Relaxed crystal structures

Ba2BiV3O11 (P21/c), relaxed in r2SCAN:
{"group": "P2_1/c", "cell": {"a": 5.706, "b": 7.755, "c": 24.721, "beta": 103.16}, "sites": [["Ba", "4e", 0.1137, 0.2648, 0.3662], ["Ba", "4e", 0.2259, 0.7565, 0.9737], ["Bi", "4e", 0.5073, -0.0019, 0.7455], ["V", "4e", 0.0595, 0.7662, 0.2986], ["V", "4e", 0.317, 0.016, 0.5913], ["V", "4e", 0.3502, 0.0234, 0.0923], ["O", "4e", 0.1717, 0.5416, 0.8208], ["O", "4e", 0.0485, 0.549, 0.0555], ["O", "4e", 0.0866, 0.5611, 0.5589], ["O", "4e", 0.0716, 0.6313, 0.3513], ["O", "4e", 0.2399, 0.2885, 0.2421], ["O", "4e", 0.2412, 0.6988, 0.2538], ["O", "4e", 0.3342, 0.2543, 0.0838], ["O", "4e", 0.3288, 0.5574, 0.1571], ["O", "4e", 0.4757, 0.0736, 0.4379], ["O", "4e", 0.4321, 0.5537, 0.6582], ["O", "4e", 0.4485, 0.047, 0.9422]]}

K16BiV15O48 (Pm), relaxed in r2SCAN:
{"group": "Pm", "cell": {"a": 10.613, "b": 11.221, "c": 10.642, "beta": 90.09}, "sites": [["Bi", "1a", 0.1193, 0, 0.2331], ["V", "1a", 0.1712, 0, 0.745], ["V", "1b", 0.1514, 0.5, 0.2373], ["V", "1b", 0.1677, 0.5, 0.732], ["V", "1a", 0.6616, 0, 0.2692], ["V", "1a", 0.6435, 0, 0.7653], ["V", "1b", 0.6884, 0.5, 0.2512], ["V", "1b", 0.6519, 0.5, 0.7515], ["V", "2c", 0.8538, 0.2416, 0.2587], ["V", "2c", 0.831, 0.2502, 0.762], ["V", "2c", 0.3347, 0.2497, 0.2389], ["V", "2c", 0.3497, 0.2502, 0.7419], ["K", "1a", 0.3944, 0, 0.4668], ["K", "1a", 0.3866, 0, 0.9889], ["K", "1b", 0.4054, 0.5, 0.45], ["K", "1b", 0.3879, 0.5, 0.9771], ["K", "1a", 0.873, 0, 0.0038], ["K", "1a", 0.9006, 0, 0.5705], ["K", "1b", 0.891, 0.5, 0.0025], ["K", "1b", 0.9017, 0.5, 0.5327], ["K", "2c", 0.6016, 0.2587, 0.0395], ["K", "2c", 0.611, 0.249, 0.5183], ["K", "2c", 0.1128, 0.2433, 0.4824], ["K", "2c", 0.1041, 0.2473, 0.9631], ["O", "1a", 0.1328, 0, 0.0508], ["O", "1a", 0.1623, 0, 0.591], ["O", "1b", 0.1379, 0.5, 0.0823], ["O", "1b", 0.1599, 0.5, 0.5772], ["O", "1a", 0.6516, 0, 0.4239], ["O", "1a", 0.6306, 0, 0.9198], ["O", "1b", 0.6679, 0.5, 0.4046], ["O", "1b", 0.6361, 0.5, 0.9054], ["O", "2c", 0.8614, 0.2528, 0.4119], ["O", "2c", 0.8466, 0.2548, 0.9166], ["O", "2c", 0.3456, 0.2479, 0.0838], ["O", "2c", 0.3625, 0.2464, 0.5876], ["O", "1a", 0.9919, 0, 0.3608], ["O", "1a", 0.0285, 0, 0.8037], ["O", "1b", 0.0129, 0.5, 0.3038], ["O", "1b", 0.0251, 0.5, 0.7905], ["O", "1a", 0.521, 0, 0.2077], ["O", "1a", 0.5062, 0, 0.697], ["O", "1b", 0.5518, 0.5, 0.1802], ["O", "1b", 0.5164, 0.5, 0.6788], ["O", "2c", 0.994, 0.2137, 0.1957], ["O", "2c", 0.969, 0.2422, 0.6949], ["O", "2c", 0.4751, 0.2585, 0.3029], ["O", "2c", 0.4876, 0.2556, 0.8098], ["O", "2c", 0.2513, 0.1251, 0.2992], ["O", "2c", 0.2429, 0.3755, 0.2913], ["O", "2c", 0.2586, 0.1267, 0.8005], ["O", "2c", 0.254, 0.3745, 0.7917], ["O", "2c", 0.7474, 0.1267, 0.2099], ["O", "2c", 0.7777, 0.3727, 0.1965], ["O", "2c", 0.7378, 0.1246, 0.7139], ["O", "2c", 0.7467, 0.3758, 0.7002]]}

Ba18BiV11O48 (Cm), relaxed in r2SCAN:
{"group": "Cm", "cell": {"a": 10.096, "b": 17.462, "c": 14.635, "beta": 103.17}, "sites": [["Bi", "2a", 0.2042, 0, 0.6086], ["V", "4b", 0.203, 0.3333, 0.6105], ["V", "2a", 0.7966, 0, 0.3875], ["V", "4b", 0.7932, 0.3356, 0.3895], ["V", "2a", 0.7031, 0, 0.1106], ["V", "4b", 0.7053, 0.3328, 0.111], ["V", "2a", 0.2977, 0, 0.889], ["V", "4b", 0.298, 0.3336, 0.8902], ["Ba", "2a", -0.0022, 0, -0.0002], ["Ba", "4b", -0.0044, 0.3345, 0.0004], ["Ba", "2a", 0.5204, 0, 0.4982], ["Ba", "4b", 0.501, 0.3306, 0.4977], ["Ba", "2a", 0.1008, 0, 0.3009], ["Ba", "4b", 0.1026, 0.3329, 0.3077], ["Ba", "2a", 0.8931, 0, 0.6936], ["Ba", "4b", 0.9015, 0.3296, 0.6938], ["Ba", "2a", 0.6042, 0, 0.8089], ["Ba", "4b", 0.603, 0.3326, 0.8095], ["Ba", "2a", 0.3982, 0, 0.1922], ["Ba", "4b", 0.3963, 0.333, 0.1923], ["O", "2a", 0.1286, 0, 0.4724], ["O", "4b", 0.1555, 0.3342, 0.491], ["O", "2a", 0.8245, 0, 0.5069], ["O", "4b", 0.8217, 0.3384, 0.509], ["O", "2a", 0.6653, 0, 0.9916], ["O", "4b", 0.6736, 0.3328, 0.9921], ["O", "2a", 0.3426, 0, 0.0081], ["O", "4b", 0.343, 0.3342, 0.0092], ["O", "2a", 0.4051, 0, 0.6509], ["O", "4b", 0.3763, 0.3287, 0.6484], ["O", "2a", 0.6235, 0, 0.344], ["O", "4b", 0.6207, 0.3334, 0.3444], ["O", "2a", 0.8767, 0, 0.1508], ["O", "4b", 0.8784, 0.3329, 0.154], ["O", "2a", 0.1239, 0, 0.8505], ["O", "4b", 0.1241, 0.3339, 0.8519], ["O", "4b", 0.1279, 0.092, 0.6577], ["O", "4b", 0.1319, 0.2557, 0.6525], ["O", "4b", 0.1456, 0.4149, 0.6534], ["O", "4b", 0.8608, 0.0812, 0.3476], ["O", "4b", 0.8627, 0.2549, 0.3523], ["O", "4b", 0.8629, 0.4146, 0.3491], ["O", "4b", 0.636, 0.0803, 0.1505], ["O", "4b", 0.6373, 0.2524, 0.15], ["O", "4b", 0.6366, 0.4134, 0.1489], ["O", "4b", 0.3631, 0.0799, 0.8468], ["O", "4b", 0.3633, 0.2531, 0.8492], ["O", "4b", 0.3644, 0.4133, 0.8486]]}

Sr18BiV11O48 (Cm), relaxed in r2SCAN:
{"group": "Cm", "cell": {"a": 9.847, "b": 16.922, "c": 13.755, "beta": 103.62}, "sites": [["Bi", "2a", 0.1988, 0, 0.6039], ["V", "4b", 0.1939, 0.3327, 0.6085], ["V", "2a", 0.7885, 0, 0.3879], ["V", "4b", 0.7829, 0.3369, 0.3928], ["V", "2a", 0.7076, 0, 0.1084], ["V", "4b", 0.7103, 0.3326, 0.1094], ["V", "2a", 0.3023, 0, 0.8901], ["V", "4b", 0.3023, 0.3336, 0.8922], ["Sr", "2a", 0.9834, 0, 0], ["Sr", "4b", 0.9837, 0.3347, -0.0001], ["Sr", "2a", 0.5275, 0, 0.499], ["Sr", "4b", 0.5048, 0.3334, 0.4979], ["Sr", "2a", 0.106, 0, 0.2953], ["Sr", "4b", 0.1044, 0.3327, 0.3041], ["Sr", "2a", 0.8949, 0, 0.6963], ["Sr", "4b", 0.903, 0.3286, 0.6972], ["Sr", "2a", 0.6006, 0, 0.8041], ["Sr", "4b", 0.5983, 0.3328, 0.8059], ["Sr", "2a", 0.3968, 0, 0.1951], ["Sr", "4b", 0.3899, 0.3327, 0.1968], ["O", "2a", 0.0913, 0, 0.4638], ["O", "4b", 0.1264, 0.3359, 0.4827], ["O", "2a", 0.8047, 0, 0.5138], ["O", "4b", 0.7926, 0.3451, 0.5184], ["O", "2a", 0.6911, 0, 0.983], ["O", "4b", 0.6964, 0.332, 0.9843], ["O", "2a", 0.3721, 0, 0.0155], ["O", "4b", 0.3666, 0.3343, 0.0178], ["O", "2a", 0.405, 0, 0.6444], ["O", "4b", 0.3712, 0.3228, 0.6403], ["O", "2a", 0.6109, 0, 0.3385], ["O", "4b", 0.6075, 0.3333, 0.3378], ["O", "2a", 0.8846, 0, 0.1593], ["O", "4b", 0.8868, 0.3324, 0.162], ["O", "2a", 0.1239, 0, 0.8606], ["O", "4b", 0.1231, 0.3347, 0.8584], ["O", "4b", 0.1102, 0.0897, 0.6588], ["O", "4b", 0.1197, 0.2551, 0.6563], ["O", "4b", 0.1451, 0.4175, 0.6584], ["O", "4b", 0.8491, 0.086, 0.3474], ["O", "4b", 0.8547, 0.2518, 0.3595], ["O", "4b", 0.8535, 0.4184, 0.3507], ["O", "4b", 0.6367, 0.0835, 0.1464], ["O", "4b", 0.6404, 0.2488, 0.1475], ["O", "4b", 0.6398, 0.4171, 0.145], ["O", "4b", 0.3641, 0.0817, 0.8402], ["O", "4b", 0.3667, 0.2513, 0.8455], ["O", "4b", 0.3701, 0.4143, 0.8449]]}

Ba9BiV5O24 (Cm), relaxed in r2SCAN:
{"group": "Cm", "cell": {"a": 10.16, "b": 17.568, "c": 9.82, "beta": 133.4}, "sites": [["Bi", "2a", 0.8117, 0, 0.2192], ["V", "4b", 0.8137, 0.3331, 0.221], ["V", "2a", 0.1834, 0, 0.774], ["V", "4b", 0.1839, 0.3354, 0.7804], ["Ba", "2a", 0.0186, 0, 0.9958], ["Ba", "4b", 0.9945, 0.3313, 0.9956], ["Ba", "2a", 0.4045, 0, 0.6059], ["Ba", "4b", 0.4105, 0.3322, 0.6178], ["Ba", "2a", 0.5854, 0, 0.3875], ["Ba", "4b", 0.5931, 0.3291, 0.3872], ["O", "2a", 0.601, 0, 0.947], ["O", "4b", 0.6526, 0.3345, 0.9825], ["O", "2a", 0.3321, 0, 0.0128], ["O", "4b", 0.3355, 0.3373, 0.0188], ["O", "2a", 0.0508, 0, 0.2974], ["O", "4b", 0.0255, 0.3283, 0.3004], ["O", "2a", 0.9681, 0, 0.6877], ["O", "4b", 0.9688, 0.3338, 0.6941], ["O", "4b", 0.7834, 0.0925, 0.3136], ["O", "4b", 0.7813, 0.2559, 0.3017], ["O", "4b", 0.7969, 0.4149, 0.3032], ["O", "4b", 0.2064, 0.0804, 0.6923], ["O", "4b", 0.2138, 0.255, 0.704], ["O", "4b", 0.2134, 0.4139, 0.6997]]}

Ba12BiV7O32 (Cm), relaxed in r2SCAN:
{"group": "Cm", "cell": {"a": 15.781, "b": 11.682, "c": 10.118, "beta": 115.35}, "sites": [["Bi", "2a", 0.6097, 0, 0.4065], ["V", "2a", 0.1097, 0, 0.4083], ["V", "4b", 0.6109, 0.2514, 0.9059], ["V", "2a", 0.3893, 0, 0.5903], ["V", "2a", 0.8861, 0, 0.5923], ["V", "4b", 0.3907, 0.2474, 0.0954], ["Ba", "2a", 0.4992, 0, 0.9832], ["Ba", "2a", -0.0009, 0, -0.0058], ["Ba", "4b", 0.4976, 0.2576, 0.5013], ["Ba", "2a", 0.3025, 0, 0.1988], ["Ba", "2a", 0.8086, 0, 0.2032], ["Ba", "4b", 0.3082, 0.2467, 0.7077], ["Ba", "2a", 0.6947, 0, 0.8023], ["Ba", "2a", 0.1914, 0, 0.7925], ["Ba", "4b", 0.6935, 0.2559, 0.2934], ["O", "2a", 0.4724, 0, 0.3296], ["O", "2a", 0.9906, 0, 0.337], ["O", "4b", 0.4917, 0.2489, 0.8271], ["O", "2a", 0.5087, 0, 0.6766], ["O", "2a", 0.0055, 0, 0.6719], ["O", "4b", 0.51, 0.2425, 0.1811], ["O", "2a", 0.6532, 0, 0.249], ["O", "2a", 0.1472, 0, 0.2715], ["O", "4b", 0.6509, 0.2583, 0.7737], ["O", "2a", 0.3473, 0, 0.7218], ["O", "2a", 0.8462, 0, 0.7255], ["O", "4b", 0.3473, 0.2509, 0.2245], ["O", "4b", 0.6558, 0.1381, 0.5313], ["O", "4b", 0.6516, 0.3815, 0.5157], ["O", "4b", 0.6527, 0.1293, 0.0069], ["O", "4b", 0.6497, 0.3699, 0.0166], ["O", "4b", 0.3487, 0.1208, 0.4857], ["O", "4b", 0.345, 0.3805, 0.4849], ["O", "4b", 0.349, 0.1292, 0.9855], ["O", "4b", 0.3535, 0.3684, 0.9888]]}

Ba12BiV7O32 (Cm), relaxed in r2SCAN:
{"group": "Cm", "cell": {"a": 15.722, "b": 11.711, "c": 10.077, "beta": 115.3}, "sites": [["Bi", "2a", 0.5773, 0, 0.3864], ["V", "2a", 0.1114, 0, 0.4062], ["V", "4b", 0.6111, 0.2567, 0.9083], ["V", "2a", 0.3865, 0, 0.5868], ["V", "2a", 0.886, 0, 0.5911], ["V", "4b", 0.389, 0.2475, 0.095], ["Ba", "2a", 0.5031, 0, 0.9774], ["Ba", "2a", 0.9988, 0, 0.9961], ["Ba", "4b", 0.5019, 0.2706, 0.5048], ["Ba", "2a", 0.2987, 0, 0.2024], ["Ba", "2a", 0.8029, 0, 0.1991], ["Ba", "4b", 0.3046, 0.2533, 0.7039], ["Ba", "2a", 0.6934, 0, 0.7878], ["Ba", "2a", 0.1936, 0, 0.7961], ["Ba", "4b", 0.6906, 0.2435, 0.2971], ["O", "2a", 0.9916, 0, 0.337], ["O", "4b", 0.4917, 0.2645, 0.8331], ["O", "4b", 0.5106, 0.0634, 0.6934], ["O", "2a", 0.0057, 0, 0.6632], ["O", "4b", 0.5083, 0.2462, 0.1851], ["O", "2a", 0.6465, 0, 0.2544], ["O", "2a", 0.1477, 0, 0.2685], ["O", "4b", 0.6516, 0.2651, 0.7755], ["O", "2a", 0.3402, 0, 0.7099], ["O", "2a", 0.8489, 0, 0.7281], ["O", "4b", 0.3463, 0.2479, 0.2254], ["O", "4b", 0.6495, 0.1305, 0.5236], ["O", "4b", 0.6541, 0.3817, 0.514], ["O", "4b", 0.6513, 0.1338, 0.009], ["O", "4b", 0.6536, 0.3732, 0.0206], ["O", "4b", 0.3474, 0.116, 0.4735], ["O", "4b", 0.3452, 0.3802, 0.4853], ["O", "4b", 0.3521, 0.1266, 0.989], ["O", "4b", 0.3499, 0.3675, 0.9867]]}
